Relaxed point defects in LaCdPO (P4/nmm)

Each is one defect in a periodic cell, named by the atoms that it adds and removes. Nearby atoms may have rearranged, and its site needn't be the most stable one. Unless it was free, the lattice is the bulk crystal's, which may come from another functional.

One Cd vacancy (Cd31La32O32P32, charge -2), relaxed in r2SCAN:
127
Lattice="8.3585 8.3585 -9.1356 8.3585 -8.3585 -9.1356 -8.3585 8.3585 -9.1356" pbc="T T T"
P 7.344 7.348 -24.513
Cd 7.413 5.323 -22.848
Cd 5.24 7.319 -22.849
P 5.24 5.236 -21.158
P 9.436 5.266 -21.167
P 5.197 9.399 -21.147
La 3.129 7.321 -19.451
La 3.128 3.133 -19.447
La 7.312 3.133 -19.444
La 11.487 3.138 -19.444
La 7.311 7.323 -19.445
La 3.128 11.476 -19.449
O 3.13 1.039 -18.3
O 7.308 1.039 -18.28
O 11.488 1.039 -18.271
O 15.666 1.04 -18.28
O 1.037 3.135 -18.283
O 5.219 3.133 -18.285
O 9.399 3.13 -18.27
O 13.577 3.129 -18.27
O 3.129 5.231 -18.297
O 7.31 5.215 -18.27
O 11.487 5.217 -18.262
O 1.044 7.312 -18.266
O 5.214 7.312 -18.265
O 9.394 7.306 -18.25
O 3.13 9.398 -18.265
O 1.044 11.484 -18.262
O 5.213 11.484 -18.264
O 3.129 13.566 -18.298
O 1.038 15.663 -18.287
O 7.294 9.398 -18.238
La 1.057 1.041 -17.087
La 5.201 1.039 -17.086
La 9.387 1.039 -17.095
La 13.587 1.038 -17.094
La 1.055 5.214 -17.088
La 5.204 5.213 -17.091
La 9.392 5.214 -17.092
La 1.052 9.398 -17.078
La 5.207 9.398 -17.078
La 1.055 13.585 -17.09
P 3.13 -1.071 -15.492
P 3.131 3.149 -15.491
P 11.488 -1.053 -15.394
P 7.274 -1.012 -15.378
P -1.015 3.089 -15.377
P 7.27 3.086 -15.376
P 11.489 3.131 -15.395
P -1.034 7.284 -15.375
P 3.13 7.328 -15.391
P 7.292 7.282 -15.375
P -1.033 11.512 -15.376
P 3.13 11.467 -15.392
Cd 3.13 -3.105 -13.776
Cd 3.129 5.182 -13.776
Cd 11.489 -3.129 -13.695
Cd 7.206 -3.036 -13.712
Cd 9.378 -1.041 -13.713
Cd 1.313 -0.778 -13.693
Cd 4.948 -0.78 -13.693
Cd 11.488 1.04 -13.716
Cd 1.312 2.859 -13.692
Cd 4.946 2.855 -13.693
Cd -3.118 3.12 -13.714
Cd 9.377 3.118 -13.715
Cd -0.946 5.115 -13.712
Cd 7.204 5.113 -13.713
Cd 11.488 5.207 -13.697
Cd -3.104 7.275 -13.689
Cd 1.052 7.286 -13.668
Cd 5.208 7.286 -13.665
Cd 9.363 7.274 -13.69
Cd -1.037 9.399 -13.727
Cd 3.13 9.398 -13.708
Cd 7.296 9.398 -13.727
Cd -3.103 11.524 -13.689
Cd 1.052 11.511 -13.667
Cd -1.017 1.038 -13.65
Cd 7.275 1.037 -13.649
P 5.183 -3.094 -12.031
P 9.378 -3.122 -12.022
P 9.42 1.04 -12.012
P -3.119 5.203 -12.024
P 1.077 5.173 -12.031
P 5.18 5.17 -12.033
P 9.377 5.202 -12.024
P -3.132 9.4 -12.03
P 1.039 9.399 -12.01
P 5.22 9.399 -12.009
P 1 1.041 -11.906
P 5.258 1.041 -11.907
La 7.305 -5.225 -10.311
La 3.13 -1.035 -10.314
La 7.305 -1.034 -10.311
La -1.047 3.115 -10.306
La 3.13 3.115 -10.312
La 7.306 3.115 -10.309
La -5.23 7.306 -10.315
La -1.048 7.303 -10.311
La 3.129 7.3 -10.31
La 7.305 7.303 -10.312
O -3.14 7.305 -9.151
O 7.307 -3.143 -9.134
O 5.224 -1.052 -9.115
O 3.128 1.039 -9.106
O 7.323 1.04 -9.102
O 1.036 3.129 -9.113
O 5.224 3.131 -9.114
O -1.048 5.222 -9.134
O 3.129 5.22 -9.127
O 7.307 5.222 -9.134
O 1.04 7.308 -9.137
O 5.218 7.308 -9.137
La 5.224 -3.144 -7.959
La 1.034 1.038 -7.951
La 5.222 1.039 -7.956
La -3.155 5.225 -7.957
La 1.034 5.224 -7.959
La 5.225 5.224 -7.961
P 3.13 -1.058 -6.238
P 3.13 3.137 -6.239
P -1.065 3.153 -6.24
Cd 3.13 1.041 -4.577
Cd 1.005 3.165 -4.553
Cd -3.15 3.153 -4.53
P 1.033 1.041 -2.895
